Relaxed structures from a DFT study of the aqueous equilibrium [CrF(H2O)5]²⁺ ⇌ [CrF(OH)(H2O)4]⁺ + H⁺

They can include metastable forms and fragments. Learned potentials proposed many of the starting structures.

A dissolved species (1 Cr, 1 F, 10 H and 5 O atoms, charge +2, quartet), relaxed in B3LYP-D4 in a continuum of water:
17
pbc="F F F"
Cr -0.059 -0.222 0.145
F -0.625 -1.707 1.037
O 1.631 -0.189 1.227
O 0.853 -1.292 -1.305
O 0.614 1.442 -0.827
O -0.9 1.041 1.478
O -1.73 -0.209 -0.962
H 0.759 1.383 -1.787
H -1.858 0.943 1.624
H 0.268 -1.848 -1.851
H 2.418 0.227 0.832
H -2.041 0.644 -1.313
H 1.591 -1.862 -1.023
H 0.152 2.283 -0.662
H -0.488 1.064 2.36
H 1.923 -1.024 1.634
H -2.51 -0.673 -0.607

A dissolved species (1 Cr, 1 F, 10 H and 5 O atoms, charge +2, quartet), relaxed in B3LYP-D4 in a continuum of water:
17
pbc="F F F"
Cr -0.3 0.036 -0.179
F -1.87 0.109 -1.103
O -0.109 2.032 -0.279
O 1.445 -0.003 0.874
O -1.233 0.168 1.608
O -0.44 -1.961 -0.061
O 0.767 -0.115 -1.888
H -0.917 2.563 -0.4
H 0.422 2.471 0.41
H 2.241 -0.35 0.434
H 1.428 -0.384 1.769
H -1.953 -0.47 1.762
H -1.588 1.044 1.841
H -0.913 -2.42 -0.777
H 0.375 -2.465 0.113
H 1.319 0.65 -2.13
H 1.326 -0.906 -1.995

A dissolved species (1 Cr, 1 F, 10 H and 5 O atoms, charge +2, quartet), relaxed in B3LYP-D4 in a continuum of water:
17
pbc="F F F"
Cr -0.265 0.182 0.143
F -1.641 1.229 0.72
O -0.137 -0.684 1.948
O 1.131 1.541 0.675
O -0.348 1.017 -1.678
O 1.283 -1.002 -0.463
O -1.539 -1.276 -0.434
H 1.189 2.338 0.117
H -0.483 -0.191 2.713
H -1.506 -2.112 0.064
H 2.125 -0.574 -0.694
H -0.005 0.508 -2.434
H 0.725 -1.053 2.211
H 1.109 -1.671 -1.148
H -1.545 -1.514 -1.379
H -1.194 1.41 -1.957
H 1.101 1.852 1.597

A dissolved species (1 Cr, 1 F, 10 H and 5 O atoms, charge +2, quartet), relaxed in B3LYP-D4 in a continuum of water:
17
pbc="F F F"
Cr 0.226 -0.269 -0.11
F 1.491 -1.246 -0.987
O -1.132 0.856 0.905
O 0.877 -0.984 1.658
O -1.097 -1.798 -0.13
O -0.552 0.337 -1.861
O 1.5 1.288 0
H -1.029 1.824 0.91
H -2.075 0.675 0.747
H 1.778 -1.353 1.67
H 0.805 -0.393 2.429
H -1.867 -1.704 -0.719
H -1.437 -2.098 0.731
H -0.986 1.209 -1.887
H 0.032 0.288 -2.639
H 1.148 2.175 -0.198
H 2.318 1.194 -0.519

A dissolved species with 12 outer waters (1 Cr, 1 F, 34 H and 17 O atoms, charge +2, quartet), relaxed in B3LYP-D4 in a continuum of water:
53
pbc="F F F"
Cr -0.764 -0.319 0.087
F -2.302 0.368 0.902
O -0.183 -1.063 1.849
O 0.282 1.382 0.385
O -1.454 0.387 -1.655
O 0.898 -1.07 -0.842
O -1.665 -2.076 -0.234
H -0.239 2.236 0.461
H -0.136 -0.444 2.628
H -1.177 -2.865 0.14
H 1.52 -0.355 -1.136
H -0.814 0.503 -2.41
H 0.654 -1.607 1.812
H 0.71 -1.593 -1.671
H -1.914 -2.308 -1.178
H -1.991 1.22 -1.589
H 0.953 1.377 1.127
O -1.16 3.593 0.55
H -0.725 4.426 0.312
H -1.824 3.418 -0.158
O 2.172 1.161 -1.684
H 3.095 1.439 -1.585
H 1.662 1.62 -0.986
O 0.349 0.594 -3.633
H 0.219 1.191 -4.386
H 1.122 0.935 -3.127
O -0.099 0.732 3.841
H -0.23 0.486 4.768
H -0.848 1.342 3.589
O 3.744 -0.864 2.593
H 3.219 -0.032 2.513
H 4.574 -0.687 2.124
O -2.88 2.674 -1.403
H -2.975 3.187 -2.222
H -3.789 2.518 -1.096
O 1.988 -2.511 1.329
H 1.912 -2.112 0.439
H 2.711 -2.004 1.78
O 2.063 1.344 2.375
H 2.471 2.205 2.551
H 1.39 1.21 3.088
O -2.12 2.194 2.837
H -1.767 2.913 2.276
H -2.301 1.489 2.172
O -2.198 -2.79 -2.727
H -1.302 -2.579 -3.083
H -2.806 -2.193 -3.19
O 0.386 -2.098 -3.263
H 1.035 -2.635 -3.744
H 0.432 -1.19 -3.645
O -0.322 -4.133 0.833
H -0.128 -4.845 0.204
H 0.551 -3.772 1.087

A dissolved species (1 Cr, 1 F, 9 H and 5 O atoms, charge +1, quartet), relaxed in B3LYP-D4 in a continuum of water:
16
pbc="F F F"
Cr -0.451 0.032 -0.308
F -2.144 0.614 -0.779
O -0.44 1.521 1.163
O 0.423 1.405 -1.548
O -1.226 -1.274 1.063
O 1.433 -0.464 0.393
O -0.429 -1.277 -1.646
H -1.304 1.786 1.521
H 0.146 1.391 1.927
H 0.97 2.092 -1.129
H 0.953 1.035 -2.275
H -0.895 -1.204 1.975
H -1.159 -2.213 0.819
H 1.559 -1.389 0.666
H 2.179 -0.253 -0.195
H 0.386 -1.802 -1.646

A dissolved species (1 Cr, 1 F, 9 H and 5 O atoms, charge +1, quartet), relaxed in B3LYP-D4 in a continuum of water:
16
pbc="F F F"
Cr -0.144 -0.503 0.164
F 0.132 -2.245 0.73
O -1.977 -0.575 0.535
O -0.441 -1.12 -1.764
O 0.277 0.224 2.031
O 1.896 -0.415 -0.295
O -0.222 1.452 -0.515
H 2.318 0.46 -0.322
H -1.337 -0.976 -2.112
H -2.435 0.256 0.336
H -0.478 0.611 2.506
H -0.755 1.609 -1.313
H -0.504 2.123 0.131
H 0.175 -0.776 -2.434
H 1.006 0.864 2.105
H 2.489 -0.99 0.217

A dissolved species (1 Cr, 1 F, 9 H and 5 O atoms, charge +1, quartet), relaxed in B3LYP-D4 in a continuum of water:
16
pbc="F F F"
Cr -0.071 -0.122 0.013
F -0.311 -1.953 -0.36
O -0.208 0.281 -1.981
O 0.004 -0.552 2.008
O -2.098 0.081 0.134
O 1.95 -0.381 -0.114
O 0.197 1.701 0.425
H -0.024 -0.468 -2.574
H 0.328 1.026 -2.302
H 0.43 -1.392 2.251
H 0.415 0.134 2.562
H -2.418 0.736 0.779
H -2.582 -0.743 0.317
H 2.261 -1.085 -0.709
H 2.456 0.418 -0.343
H -0.331 2.319 -0.103

A dissolved species (1 Cr, 1 F, 9 H and 5 O atoms, charge +1, quartet), relaxed in B3LYP-D4 in a continuum of water:
16
pbc="F F F"
Cr -0.131 -0.118 -0.045
F -0.262 -1.962 -0.408
O -0.287 0.25 -2.048
O -0.05 -0.54 1.949
O -2.17 -0.007 0.069
O 1.896 -0.261 -0.162
O -0.046 1.741 0.279
H 0.043 -0.449 -2.64
H 0.112 1.083 -2.353
H 0.441 -1.342 2.201
H 0.29 0.177 2.513
H -2.509 0.721 0.619
H -2.623 -0.812 0.371
H 2.235 -1.028 -0.656
H 2.358 0.519 -0.514
H 0.703 2.027 0.823

A dissolved species (1 Cr, 1 F, 9 H and 5 O atoms, charge +1, quartet), relaxed in B3LYP-D4 in a continuum of water:
16
pbc="F F F"
Cr -0.143 0.09 0.05
F -1.358 1.527 0.213
O -0.919 -0.73 1.745
O -1.527 -1.009 -0.984
O 1.189 1.192 1.125
O 1.177 -1.259 -0.033
O 0.46 0.868 -1.73
H -1.388 -0.121 2.342
H -0.295 -1.233 2.296
H -1.635 -1.931 -0.691
H -1.392 -1.049 -1.947
H 1.074 2.157 1.084
H 2.13 1.016 0.948
H 0.933 -2.025 -0.574
H 1.38 0.686 -1.986
H 0.315 1.821 -1.858

A dissolved species with 12 outer waters (1 Cr, 1 F, 33 H and 17 O atoms, charge +1, quartet), relaxed in B3LYP-D4 in a continuum of water:
52
pbc="F F F"
Cr 0.316 -0.767 -0.324
F -0.109 -2.453 0.464
O -1.536 -0.248 -0.293
O 0.123 -1.598 -2.185
O 0.706 -0.008 1.498
O 2.296 -1.316 -0.449
O 0.858 0.975 -1.159
H 2.936 -0.573 -0.283
H -0.832 -1.643 -2.461
H -1.651 0.714 -0.335
H -0.066 0.125 2.119
H 0.968 0.957 -2.141
H 0.399 1.81 -0.869
H 0.595 -1.062 -2.87
H 1.227 0.839 1.507
H 2.514 -2.052 0.177
O -1.365 0.409 3.108
H -2.087 -0.177 2.751
H -1.299 0.233 4.058
O -0.172 3.141 -0.047
H -0.328 3.972 -0.519
H -0.973 2.981 0.53
O 1.478 0.253 -3.652
H 2.454 0.377 -3.501
H 1.274 0.638 -4.517
O -4.588 1.339 0.994
H -4.264 0.438 1.221
H -4.833 1.285 0.058
O -2.328 -3.614 1.46
H -1.518 -3.236 1.047
H -2.751 -4.129 0.758
O 2.276 -3.456 1.216
H 1.316 -3.268 1.127
H 2.483 -3.274 2.146
O 4.04 0.697 -2.935
H 3.999 0.79 -1.956
H 4.651 -0.04 -3.091
O -2.193 2.653 1.636
H -3.043 2.273 1.312
H -1.854 1.966 2.251
O -3.154 -0.951 1.654
H -2.539 -0.717 0.894
H -3.096 -1.931 1.694
O 2.051 2.325 1.336
H 2.281 2.817 2.139
H 1.327 2.828 0.893
O 3.86 0.845 -0.143
H 3.288 1.465 0.37
H 4.696 0.785 0.345
O -2.556 -1.529 -2.388
H -2.355 -0.961 -1.593
H -2.919 -0.926 -3.054
